Relaxed structures from a DFT study of interstitial H in amorphous In-Ga-Zn oxide (In:Ga:Zn = 4:1:1)

They can include metastable forms and reference structures, such as a clean host or a free molecule. Learned potentials proposed many of the starting structures, and made any amorphous part.

A periodic cell (Ga12HIn48O102Zn12, charge +1), relaxed in HSE06:
175
Lattice="13.1759 0 0 0 13.1759 0 0 0 13.1759" pbc="T T T"
In 7.961 10.333 0.019
O 1.57 6.647 0.098
In 10.736 12.522 0.171
O 4.024 11.36 0.327
O 2.622 1.387 0.407
O 6.271 8.841 0.511
O 0.974 9.279 0.452
In 7.569 7.167 0.589
O 1.292 12.267 0.568
O 9.145 5.807 0.654
O 5.147 0.751 0.769
O 11.852 1.154 0.76
O 11.896 10.922 0.789
O 12.082 4.835 0.961
O 8.942 8.83 1.011
O 12.152 7.394 1.099
In 10.936 9.056 1.112
O 6.58 11.466 1.131
O 7.992 1.266 1.173
O 0.917 3.036 1.251
Ga 0.442 10.785 1.391
O 9.258 11.846 1.408
O 4.308 3.329 1.556
O 3.802 6.311 1.612
O 3.338 9.202 1.623
In 3.411 12.905 1.598
In 2.162 7.615 1.914
In 5.192 10.031 1.944
In 6.073 2.204 1.976
Ga 2.583 2.649 1.997
In 12.228 3.044 2.227
Zn 7.451 12.748 2.226
Ga 12.335 6.082 2.458
Zn 9.071 2.091 2.562
In 8.9 5.154 2.616
O 7.25 6.488 2.638
O 7.516 3.429 2.841
O 10.272 3.529 2.827
O 2.956 1.161 3.129
In 4.311 5.023 3.057
O 0.787 6.813 3.122
O 10.995 9.628 3.201
O 0.889 10.808 3.152
O 4.116 11.643 3.211
In 9.782 11.328 3.341
O 10.658 6.378 3.361
O 2.5 3.877 3.479
O 6.317 0.736 3.576
O 9.469 0.602 3.727
O 12.697 4.615 3.733
O 12.436 1.758 3.822
O 5.729 8.954 3.761
Ga 7.05 7.618 4.034
O 7.853 11.542 3.985
Zn 2.615 10.771 4.203
O 11.4 12.028 4.431
Ga 11.147 0.659 4.524
In 10.309 8.082 4.495
O 8.396 8.813 4.453
O 5.235 4.079 4.597
Zn 10.813 4.605 4.591
In 1.442 5.479 4.57
In 12.643 10.373 4.599
O 3.625 6.252 4.767
In 4.674 13.008 4.763
In 2.576 2.292 4.928
In 7.183 3.549 4.911
O 8.844 4.903 4.872
Zn 4.237 8.166 5.008
O 2.504 9.01 4.955
In 7.873 0.206 5.164
O 12.222 8.422 5.324
In 6.889 10.224 5.32
In 12.853 2.69 5.717
O 6.717 6.92 5.74
O 1.087 1.114 5.827
O 4.226 1.56 5.883
O 1.442 3.823 5.941
O 3.146 11.831 5.906
O 6.21 12.236 6.026
O 11.104 1.63 6.1
O 7.796 2.02 6.095
O 11.759 4.491 6.341
In 4.816 5.216 6.384
O 1.054 6.51 6.406
O 5.189 9.427 6.35
O 10.005 7.212 6.512
O 0.381 10.745 6.466
O 9.194 12.687 6.616
In 8.34 5.775 6.745
In 1.485 8.655 6.672
In 12.186 6.927 6.78
O 6.713 4.403 6.921
In 1.563 12.732 7.026
O 10.368 10.048 7.249
O 7.847 9.674 7.254
Zn 3.943 10.59 7.323
Zn 1.706 4.864 7.595
O 4.585 6.84 7.621
In 6.248 8.088 7.608
Ga 4.072 2.007 7.69
Ga 9.347 8.545 7.689
In 10.421 0.819 7.841
O 3.772 3.855 7.774
Zn 12.172 10.155 7.796
Ga 9.029 11.299 7.785
Zn 6.069 12.728 7.914
In 7.502 2.785 8.026
O 9.263 4.35 8.045
Ga 11.105 4.425 8.061
O 13.151 8.435 8.171
O 2.727 9.204 8.341
O 2.831 0.871 8.391
O 5.787 1.47 8.369
O 8.008 7.113 8.428
O 12.431 0.861 8.557
O 11.867 6.009 8.588
O 4.625 11.677 8.813
O 1.263 11.875 8.885
O 7.582 11.856 8.975
O 10.284 12.153 9.046
O 8.953 1.59 9.125
O 1.297 3.683 9.149
O 2.065 6.177 9.168
O 11.317 3.26 9.441
In 3.702 7.515 9.397
O 9.884 8.484 9.495
O 5.568 8.74 9.534
Zn 6.1 10.677 9.674
In 0.164 6.77 9.781
In 1.257 9.93 9.756
In 0.015 2.34 9.869
O 12.335 10.545 9.903
O 7.301 3.62 10.025
In 3.081 4.293 9.994
In 12.476 12.591 10.009
In 2.951 12.692 10.011
In 9.381 3.67 10.223
Ga 8.796 7.133 10.184
Zn 5.807 1.482 10.317
In 8.896 12.905 10.427
O 4.436 5.805 10.539
O 4.634 3.045 10.745
O 9.657 5.678 10.897
In 10.67 9.78 10.857
O 0.812 0.568 11.009
O 0.861 8.31 10.974
O 4.428 0.371 11.242
O 2.302 11.022 11.223
In 6.084 4.616 11.312
O 10.924 0.239 11.454
O 7.272 0.58 11.511
O 7.904 7.908 11.572
In 5.885 8.423 11.629
O 6.42 10.653 11.591
O 12.693 6.053 11.69
O 3.787 8.167 11.717
O 9.437 11.157 11.833
O 12.882 2.921 11.906
O 9.383 2.766 12.118
O 2.667 4.297 12.18
O 11.329 8.401 12.215
Zn 11.137 2.104 12.305
In 5.614 12.362 12.54
In 4.226 2.309 12.647
O 5.946 6.214 12.633
Ga 0.112 7.805 12.644
Ga 7.819 1.982 12.655
In 10.823 6.089 12.684
In 3.697 6.178 12.682
In 2.896 9.756 12.756
H 1.592 11.995 12.849
O 6.357 3.077 12.859
In 0.676 4.64 12.879
In 0.633 1.27 13.005

A periodic cell (Ga12HIn48O102Zn12, charge +1), relaxed in r2SCAN:
175
Lattice="13.1759 0 0 0 13.1759 0 0 0 13.1759" pbc="T T T"
In 7.943 10.329 0.047
O 1.569 6.683 0.15
In 10.676 12.547 0.171
O 2.644 1.482 0.405
O 6.277 8.825 0.534
O 0.887 9.32 0.498
In 7.579 7.149 0.607
O 9.118 5.753 0.662
O 5.115 0.741 0.787
O 11.787 1.168 0.776
O 11.863 10.984 0.848
O 1.276 12.473 0.914
O 12.059 4.807 0.965
O 8.948 8.817 1.036
O 12.105 7.357 1.099
In 10.959 9.081 1.117
O 6.433 11.439 1.131
O 7.978 1.228 1.167
O 0.915 3.048 1.29
Ga 0.449 10.936 1.409
O 9.156 11.82 1.381
O 4.326 3.417 1.536
O 3.341 9.322 1.471
In 3.27 12.936 1.63
O 3.818 6.463 1.673
In 6.039 2.207 1.977
Ga 2.604 2.707 1.996
In 2.128 7.752 1.959
In 5.217 9.924 2.028
In 12.203 2.996 2.199
Zn 7.365 12.715 2.216
Zn 9.066 2.05 2.545
Ga 12.329 6.055 2.469
In 8.887 5.116 2.634
O 7.196 6.433 2.657
O 7.515 3.394 2.845
O 10.262 3.485 2.865
In 4.358 5.089 3.049
O 0.761 6.84 3.125
O 4.096 11.614 3.142
O 3.087 1.243 3.167
O 10.97 9.614 3.22
O 0.899 10.656 3.17
In 9.779 11.35 3.32
O 10.646 6.343 3.37
O 2.528 3.942 3.467
O 6.323 0.725 3.574
O 9.483 0.553 3.703
O 12.461 1.718 3.795
O 12.697 4.59 3.754
O 5.713 8.89 3.8
O 7.821 11.51 3.947
Ga 7.042 7.556 4.069
Zn 2.6 10.761 4.187
O 11.412 12.017 4.435
Ga 11.162 0.65 4.515
In 10.3 8.056 4.507
O 8.372 8.771 4.474
O 5.213 4.047 4.596
Zn 10.809 4.579 4.607
In 1.462 5.506 4.559
In 12.623 10.331 4.592
In 4.653 13.016 4.72
O 3.645 6.256 4.799
In 2.673 2.378 4.95
In 7.169 3.511 4.921
O 8.84 4.878 4.889
O 2.513 8.967 4.877
In 7.87 0.181 5.148
Zn 4.239 8.138 5.085
O 12.233 8.373 5.337
In 6.894 10.21 5.33
In 12.887 2.715 5.657
O 1.143 1.152 5.77
O 6.698 6.871 5.773
O 4.297 1.565 5.902
O 1.473 3.855 5.949
O 3.139 11.826 5.861
O 6.201 12.224 6.009
O 11.118 1.657 6.075
O 7.848 1.994 6.097
O 11.777 4.516 6.359
In 4.833 5.221 6.396
O 1.073 6.509 6.416
O 5.188 9.425 6.359
O 9.998 7.183 6.524
O 0.382 10.713 6.456
In 1.478 8.647 6.618
O 9.213 12.662 6.594
In 8.35 5.741 6.774
In 12.187 6.872 6.787
O 6.718 4.366 6.941
In 1.538 12.755 6.979
O 10.372 10.025 7.208
O 7.851 9.659 7.271
Zn 3.939 10.606 7.301
Zn 1.717 4.886 7.601
O 4.578 6.857 7.624
In 6.257 8.09 7.636
Ga 4.094 2.017 7.699
Ga 9.357 8.526 7.695
In 10.454 0.806 7.816
O 3.78 3.865 7.78
Zn 12.163 10.137 7.782
Ga 9.036 11.282 7.779
Zn 6.08 12.733 7.887
In 7.534 2.753 8.034
O 9.294 4.314 8.066
Ga 11.146 4.395 8.092
O -0.001 8.435 8.199
O 2.753 9.203 8.263
O 2.802 0.915 8.361
O 5.804 1.461 8.37
O 12.473 0.852 8.52
O 8.009 7.089 8.455
O 11.857 6.008 8.629
O 4.629 11.703 8.774
O 1.247 11.878 8.827
O 7.583 11.862 8.967
O 10.304 12.12 9.029
O 8.989 1.566 9.131
O 1.289 3.727 9.161
O 2.077 6.2 9.172
In 3.708 7.542 9.41
O 11.359 3.235 9.48
O 9.896 8.479 9.497
O 5.575 8.776 9.546
In 1.247 9.897 9.646
Zn 6.08 10.71 9.681
In 0.177 6.778 9.812
In 0.078 2.307 9.881
O 12.343 10.522 9.879
In 2.941 12.715 9.947
In 3.101 4.325 9.987
In 12.505 12.574 9.989
O 7.318 3.563 10.051
In 9.407 3.655 10.24
Ga 8.806 7.133 10.205
Zn 5.829 1.51 10.311
In 8.917 12.906 10.416
O 4.487 5.821 10.516
O 4.653 3.063 10.719
O 9.657 5.672 10.92
In 10.666 9.804 10.856
O 0.878 0.518 10.992
O 0.923 8.336 11.023
O 2.438 10.926 11.033
O 4.431 0.391 11.21
In 6.108 4.636 11.305
O 10.948 0.245 11.429
O 7.28 0.592 11.514
O 7.917 7.922 11.592
In 5.885 8.43 11.639
O 6.413 10.673 11.603
O 12.707 6.049 11.713
O 3.789 8.132 11.694
O 9.421 11.176 11.838
O 12.951 2.854 11.936
O 9.416 2.764 12.146
O 2.7 4.33 12.193
O 11.345 8.423 12.215
Zn 11.182 2.112 12.286
H 3.194 11.958 12.484
In 5.683 12.445 12.519
In 4.23 2.35 12.629
In 2.719 9.663 12.631
Ga 7.838 1.998 12.666
In 10.822 6.065 12.719
In 3.701 6.194 12.739
O 5.944 6.216 12.664
Ga 0.09 7.8 12.668
O 6.37 3.085 12.866
In 0.692 4.607 12.904
In 0.654 1.111 13.063
O 3.773 11.577 13.17

A periodic cell (Ga12HIn48O102Zn12, charge +1), relaxed in HSE06:
175
Lattice="13.1759 0 0 0 13.1759 0 0 0 13.1759" pbc="T T T"
In 7.942 10.327 0.031
O 1.572 6.71 0.136
In 10.689 12.54 0.182
O 2.638 1.488 0.395
O 6.284 8.814 0.522
O 0.91 9.352 0.466
In 7.587 7.147 0.586
O 9.145 5.78 0.657
O 5.112 0.729 0.789
O 11.788 1.164 0.786
O 11.868 10.981 0.851
O 1.269 12.49 0.932
O 12.08 4.84 0.968
O 8.957 8.825 0.991
O 12.121 7.393 1.103
In 10.954 9.091 1.116
O 6.439 11.422 1.125
O 7.965 1.237 1.172
O 0.912 3.051 1.291
Ga 0.457 10.94 1.405
O 9.169 11.826 1.382
O 3.365 9.287 1.452
O 4.331 3.383 1.562
In 3.258 12.936 1.626
O 3.806 6.412 1.669
In 2.149 7.724 1.934
In 6.051 2.196 1.985
Ga 2.598 2.696 1.994
In 5.226 9.908 2.017
In 12.222 3.035 2.223
Zn 7.366 12.706 2.216
Zn 9.068 2.062 2.549
Ga 12.341 6.091 2.467
In 8.907 5.129 2.62
O 7.257 6.467 2.645
O 7.522 3.4 2.843
O 10.269 3.505 2.838
In 4.323 5.06 3.066
O 0.795 6.841 3.121
O 4.089 11.62 3.132
O 3.03 1.226 3.156
O 10.955 9.624 3.218
O 0.892 10.648 3.168
In 9.78 11.358 3.315
O 10.652 6.369 3.367
O 2.517 3.916 3.484
O 6.316 0.713 3.567
O 9.479 0.57 3.716
O 12.696 4.634 3.74
O 12.436 1.772 3.833
O 5.728 8.893 3.788
O 7.84 11.516 3.961
Ga 7.062 7.568 4.063
Zn 2.6 10.754 4.184
O 11.414 12.026 4.408
Ga 11.159 0.655 4.518
In 10.301 8.067 4.505
O 8.383 8.783 4.483
O 5.258 4.09 4.593
Zn 10.825 4.599 4.601
In 1.445 5.49 4.564
In 12.619 10.343 4.585
In 4.66 13.005 4.716
O 3.634 6.236 4.807
In 2.603 2.329 4.937
In 7.195 3.537 4.914
O 8.854 4.891 4.885
O 2.541 8.98 4.925
In 7.871 0.188 5.15
Zn 4.254 8.12 5.083
O 12.217 8.396 5.337
In 6.914 10.211 5.335
In 12.86 2.682 5.73
O 1.107 1.12 5.801
O 6.725 6.885 5.766
O 4.253 1.559 5.866
O 1.44 3.829 5.943
O 3.153 11.82 5.857
O 6.204 12.226 5.997
O 11.114 1.609 6.103
O 7.814 2.001 6.087
O 11.764 4.483 6.369
In 4.838 5.204 6.395
O 1.055 6.507 6.405
O 5.222 9.412 6.353
O 0.385 10.719 6.442
O 10.01 7.195 6.527
In 1.48 8.641 6.625
O 9.186 12.664 6.61
In 8.358 5.752 6.766
In 12.191 6.903 6.789
O 6.733 4.379 6.935
In 1.57 12.726 6.976
O 10.371 10.034 7.238
O 7.858 9.663 7.273
Zn 3.954 10.576 7.284
Zn 1.719 4.848 7.604
O 4.601 6.846 7.612
In 6.27 8.08 7.63
Ga 4.097 2.01 7.668
Ga 9.361 8.532 7.702
In 10.429 0.793 7.837
O 3.777 3.853 7.76
Zn 12.172 10.154 7.776
Ga 9.03 11.284 7.791
Zn 6.094 12.73 7.884
In 7.533 2.766 8.027
O 9.287 4.337 8.072
Ga 11.133 4.421 8.103
O 0.004 8.448 8.188
O 2.846 0.869 8.337
O 2.749 9.184 8.27
O 5.805 1.468 8.358
O 8.023 7.099 8.444
O 12.42 0.883 8.581
O 11.889 6.019 8.613
O 4.649 11.675 8.757
O 1.257 11.885 8.831
O 7.583 11.858 8.979
O 10.287 12.13 9.041
O 8.973 1.577 9.127
O 1.313 3.672 9.168
O 2.072 6.181 9.169
In 3.716 7.511 9.388
O 11.344 3.289 9.508
O 9.886 8.491 9.511
O 5.577 8.75 9.541
In 1.252 9.909 9.647
Zn 6.094 10.688 9.682
In 0.187 6.787 9.81
In 0.036 2.331 9.921
O 12.346 10.548 9.885
In 2.996 12.673 9.909
O 7.307 3.586 10.043
In 3.084 4.314 10.011
In 12.498 12.591 10.011
In 9.39 3.671 10.247
Ga 8.807 7.134 10.201
Zn 5.817 1.51 10.303
In 8.912 12.903 10.427
O 4.476 5.801 10.504
O 4.627 3.05 10.748
O 9.669 5.684 10.918
In 10.68 9.805 10.855
O 0.813 0.537 11.023
O 0.909 8.349 11.002
O 2.466 10.919 11.02
O 4.44 0.361 11.2
In 6.084 4.621 11.305
O 10.911 0.234 11.455
O 7.278 0.581 11.517
O 7.889 7.891 11.58
In 5.878 8.419 11.635
O 6.401 10.665 11.61
O 12.714 6.069 11.71
O 3.793 8.121 11.69
O 9.417 11.153 11.831
O 12.927 2.877 11.961
O 9.394 2.761 12.135
O 2.675 4.367 12.193
O 11.356 8.437 12.217
Zn 11.161 2.106 12.313
H 3.192 11.951 12.476
In 5.676 12.431 12.524
In 4.247 2.315 12.646
In 2.738 9.658 12.621
Ga 7.829 1.988 12.665
In 10.838 6.084 12.711
In 3.703 6.193 12.734
O 5.935 6.197 12.656
Ga 0.096 7.826 12.662
O 6.357 3.069 12.855
In 0.684 4.622 12.906
In 0.641 1.123 13.076
O 3.76 11.578 13.17

A periodic cell (Ga12HIn48O102Zn12, charge -1), relaxed in r2SCAN:
175
Lattice="13.1759 0 0 0 13.1759 0 0 0 13.1759" pbc="T T T"
O 1.6 6.594 0.15
In 7.992 10.447 0.05
In 10.729 12.427 0.154
O 2.613 1.44 0.315
O 3.989 11.104 0.412
In 7.59 7.196 0.632
O 6.237 8.827 0.596
O 1.168 9.257 0.601
O 11.791 1.096 0.733
O 9.161 5.828 0.664
O 11.992 10.838 0.67
O 5.055 0.673 0.775
O 1.295 12.389 0.83
O 12.042 4.779 0.901
In 10.982 9.007 1.039
O 12.234 7.351 1.081
O 8.948 8.886 1.056
O 7.904 1.306 1.232
O 0.873 2.99 1.238
O 6.552 11.453 1.227
Ga 0.493 10.873 1.435
O 9.254 11.77 1.435
O 4.298 3.392 1.475
O 3.844 6.455 1.639
In 3.255 12.84 1.561
In 6.016 2.191 1.948
Ga 2.58 2.658 1.897
In 2.114 7.692 1.94
In 5.135 10.037 2.014
In 12.151 2.925 2.137
Zn 7.509 12.787 2.243
Ga 12.342 5.995 2.416
Zn 8.988 2.177 2.535
In 8.872 5.164 2.628
O 7.29 6.572 2.699
O 3.363 9.098 2.736
O 7.42 3.519 2.823
O 10.244 3.54 2.807
In 4.303 5.051 3.008
O 2.989 1.206 3.053
O 0.739 6.779 3.136
O 11.078 9.458 3.115
O 0.879 10.696 3.212
O 4.082 11.688 3.2
O 10.69 6.299 3.344
In 9.535 10.857 3.314
O 2.5 3.903 3.384
O 6.257 0.831 3.616
O 9.275 0.704 3.703
O 12.299 1.597 3.703
O 12.683 4.491 3.668
O 5.835 9.027 3.842
O 7.732 11.572 3.974
Ga 7.142 7.723 4.086
Zn 2.618 10.623 4.192
O 11.119 11.889 4.231
Ga 10.971 0.516 4.398
O 8.546 8.945 4.383
In 1.378 5.372 4.504
In 10.385 7.982 4.496
Zn 4.052 8.255 4.491
O 5.187 4.134 4.593
Zn 10.801 4.546 4.591
In 12.575 10.433 4.609
O 3.542 6.3 4.721
In 4.607 13.05 4.723
In 2.547 2.274 4.821
In 7.132 3.538 4.909
O 8.831 4.893 4.868
In 7.816 0.258 5.171
O 12.212 8.484 5.356
O 2.579 9.099 5.439
In 6.815 10.335 5.394
O 1.053 1.069 5.647
In 12.763 2.555 5.578
O 4.197 1.633 5.836
O 6.797 7.003 5.775
O 1.385 3.707 5.852
O 3.083 11.893 5.863
O 11.037 1.47 5.997
O 6.152 12.336 6.036
O 7.794 2.07 6.157
O 11.772 4.341 6.292
In 4.76 5.292 6.341
O 1.055 6.273 6.436
O 13.165 11.215 6.419
O 10.031 7.182 6.52
O 5.221 9.565 6.46
O 9.112 12.644 6.613
In 8.347 5.758 6.758
In 12.299 7.106 6.84
O 6.639 4.459 6.908
In 1.404 12.73 6.926
In 2.26 7.878 7.018
Zn 3.829 10.643 7.24
O 7.872 9.674 7.255
O 10.385 10.001 7.331
Zn 1.629 4.634 7.535
O 4.35 6.969 7.538
Ga 3.984 2.052 7.623
In 6.196 8.129 7.585
O 3.67 3.923 7.734
Ga 9.341 8.504 7.699
Zn 12.238 10.163 7.706
In 10.366 0.811 7.796
Ga 9.01 11.262 7.795
Zn 6.034 12.765 7.917
O 9.317 4.331 7.98
Ga 11.156 4.422 8.017
In 7.434 2.851 8.078
O 0.204 8.451 8.167
O 5.691 1.53 8.267
O 2.697 1.01 8.38
O 7.956 7.104 8.424
O 12.415 0.88 8.496
O 11.945 6.015 8.534
O 2.915 9.212 8.512
O 4.575 11.738 8.779
O 1.219 11.874 8.8
O 7.532 11.857 8.992
O 10.255 12.162 9.033
O 8.941 1.619 9.124
O 2.144 6.316 9.089
O 1.211 3.841 9.246
O 11.36 3.295 9.443
O 9.902 8.347 9.493
In 3.799 7.581 9.622
O 5.65 8.712 9.583
In 1.23 9.889 9.601
Zn 5.999 10.706 9.672
O 7.389 4.105 9.85
In 0.234 6.739 9.8
O 12.332 10.488 9.84
In 0.035 2.307 9.851
In 12.46 12.552 9.925
In 2.876 12.753 9.938
In 3.1 4.364 9.956
Zn 5.677 1.447 10.211
In 9.398 3.626 10.206
Ga 8.754 7.03 10.176
In 8.881 12.851 10.459
O 4.488 5.818 10.575
H 7.149 1.688 10.708
O 4.619 3.07 10.669
In 10.714 9.667 10.814
O 0.865 0.513 10.923
O 9.73 5.635 10.878
O 0.932 8.335 11.046
O 2.39 10.983 10.966
O 4.446 0.315 11.228
O 10.983 0.165 11.421
In 6.14 4.569 11.365
O 7.922 7.816 11.605
O 6.381 10.588 11.595
O 12.768 5.988 11.668
In 5.935 8.452 11.707
O 3.82 8.16 11.825
O 9.554 11.016 11.85
O 12.882 2.796 11.906
O 9.327 2.637 12.076
O 2.676 4.303 12.144
O 7.679 13.089 12.134
O 11.373 8.278 12.18
Zn 11.11 2.026 12.261
In 2.757 9.827 12.531
Ga 7.763 1.745 12.578
In 4.244 2.25 12.568
In 10.842 6.038 12.649
In 5.608 12.289 12.608
In 3.73 6.125 12.75
O 5.956 6.139 12.733
Ga 0.171 7.707 12.661
O 6.349 2.956 12.84
In 0.679 4.521 12.853
In 0.629 1.039 12.997

A periodic cell (Ga12HIn48O102Zn12, charge -1), relaxed in HSE06:
175
Lattice="13.1759 0 0 0 13.1759 0 0 0 13.1759" pbc="T T T"
In 8.006 10.451 0.046
O 1.593 6.624 0.142
In 10.749 12.42 0.17
O 2.613 1.448 0.31
O 3.989 11.094 0.406
In 7.566 7.17 0.605
O 6.209 8.794 0.586
O 1.192 9.279 0.586
O 11.805 1.09 0.747
O 9.17 5.84 0.655
O 11.995 10.832 0.686
O 5.052 0.645 0.787
O 1.297 12.398 0.841
O 12.054 4.817 0.901
O 8.943 8.862 0.974
In 10.965 9.014 1.045
O 12.248 7.397 1.094
O 7.903 1.297 1.235
O 0.873 2.999 1.236
O 6.557 11.422 1.217
Ga 0.505 10.873 1.429
O 9.266 11.763 1.429
O 4.305 3.36 1.504
O 3.805 6.415 1.649
In 3.251 12.832 1.563
In 6.032 2.189 1.945
Ga 2.577 2.645 1.895
In 2.108 7.688 1.924
In 5.133 10.018 2.002
In 12.172 2.961 2.16
Zn 7.471 12.777 2.245
Ga 12.344 6.032 2.416
Zn 8.993 2.172 2.545
In 8.891 5.172 2.613
O 7.332 6.59 2.689
O 3.369 9.077 2.72
O 7.438 3.515 2.824
O 10.25 3.55 2.78
O 2.937 1.187 3.047
In 4.271 5.024 3.016
O 0.759 6.78 3.137
O 11.04 9.479 3.114
O 0.877 10.682 3.209
O 4.082 11.687 3.19
O 10.688 6.328 3.342
In 9.557 10.915 3.324
O 2.488 3.879 3.397
O 6.255 0.811 3.595
O 9.291 0.712 3.727
O 12.29 1.655 3.743
O 12.677 4.535 3.657
O 5.838 9.026 3.836
O 7.752 11.579 3.984
Ga 7.152 7.73 4.077
Zn 2.625 10.608 4.181
O 11.152 11.912 4.221
Ga 10.986 0.534 4.414
O 8.542 8.955 4.388
In 1.367 5.363 4.504
In 10.373 8 4.495
Zn 4.053 8.219 4.455
O 5.224 4.175 4.585
Zn 10.815 4.561 4.583
In 12.579 10.443 4.603
O 3.53 6.274 4.731
In 4.615 13.04 4.713
In 2.501 2.244 4.813
In 7.155 3.574 4.902
O 8.843 4.911 4.861
In 7.817 0.27 5.173
O 12.198 8.505 5.337
In 6.842 10.332 5.391
O 2.64 9.099 5.458
In 12.752 2.534 5.647
O 1.039 1.062 5.693
O 4.165 1.623 5.803
O 1.366 3.701 5.845
O 6.82 7.019 5.77
O 3.097 11.885 5.85
O 11.056 1.42 6.038
O 6.156 12.34 6.016
O 7.769 2.086 6.136
O 11.746 4.294 6.302
In 4.764 5.273 6.345
O 1.053 6.287 6.43
O 0.011 11.213 6.403
O 10.046 7.206 6.525
O 5.275 9.576 6.477
O 9.089 12.648 6.625
In 8.357 5.779 6.746
In 12.319 7.163 6.841
O 6.655 4.477 6.903
In 1.442 12.701 6.919
In 2.29 7.858 7.003
Zn 3.844 10.615 7.22
O 7.893 9.682 7.255
O 10.393 10.012 7.369
Zn 1.64 4.624 7.533
O 4.359 6.959 7.525
Ga 3.991 2.044 7.596
In 6.207 8.121 7.579
O 3.677 3.912 7.717
Ga 9.349 8.514 7.712
Zn 12.245 10.205 7.714
In 10.346 0.798 7.821
Ga 9.002 11.266 7.804
Zn 6.033 12.763 7.904
O 9.31 4.371 7.987
Ga 11.145 4.456 8.024
In 7.439 2.866 8.064
O 0.2 8.477 8.171
O 5.696 1.54 8.252
O 2.74 0.964 8.354
O 7.961 7.112 8.412
O 11.979 6.036 8.505
O 2.906 9.177 8.511
O 12.362 0.906 8.569
O 4.578 11.724 8.764
O 1.219 11.878 8.799
O 7.526 11.859 8.998
O 10.231 12.171 9.047
O 8.935 1.647 9.109
O 2.135 6.298 9.099
O 1.244 3.78 9.23
O 11.351 3.357 9.466
O 9.867 8.366 9.52
In 3.807 7.555 9.608
O 5.641 8.702 9.573
In 1.235 9.894 9.593
Zn 6.003 10.697 9.659
In 0.237 6.759 9.799
In 13.173 2.335 9.882
O 7.374 4.087 9.864
O 12.337 10.517 9.86
In 2.9 12.735 9.917
In 3.084 4.359 9.983
In 12.47 12.57 9.96
Zn 5.668 1.459 10.197
In 9.384 3.629 10.209
Ga 8.736 7.022 10.169
In 8.873 12.824 10.476
O 4.485 5.805 10.566
H 7.157 1.676 10.699
O 4.587 3.06 10.704
In 10.732 9.667 10.816
O 0.848 0.529 10.941
O 9.727 5.64 10.874
O 2.406 10.975 10.949
O 0.907 8.352 11.035
O 4.457 0.294 11.225
In 6.119 4.546 11.37
O 10.975 0.146 11.45
O 7.842 7.735 11.587
O 6.386 10.586 11.595
O 12.763 6.005 11.662
In 5.917 8.48 11.698
O 3.82 8.155 11.814
O 9.555 11 11.842
O 12.867 2.809 11.926
O 9.32 2.625 12.066
O 2.638 4.356 12.137
O 7.669 13.082 12.13
O 11.372 8.283 12.186
Zn 11.1 2.011 12.286
In 2.767 9.827 12.513
Ga 7.765 1.731 12.579
In 4.267 2.188 12.577
In 10.839 6.052 12.634
In 5.607 12.273 12.612
Ga 0.163 7.722 12.657
O 6.337 2.919 12.837
In 3.729 6.124 12.756
O 5.923 6.059 12.773
In 0.665 4.54 12.856
In 0.629 1.051 13.004
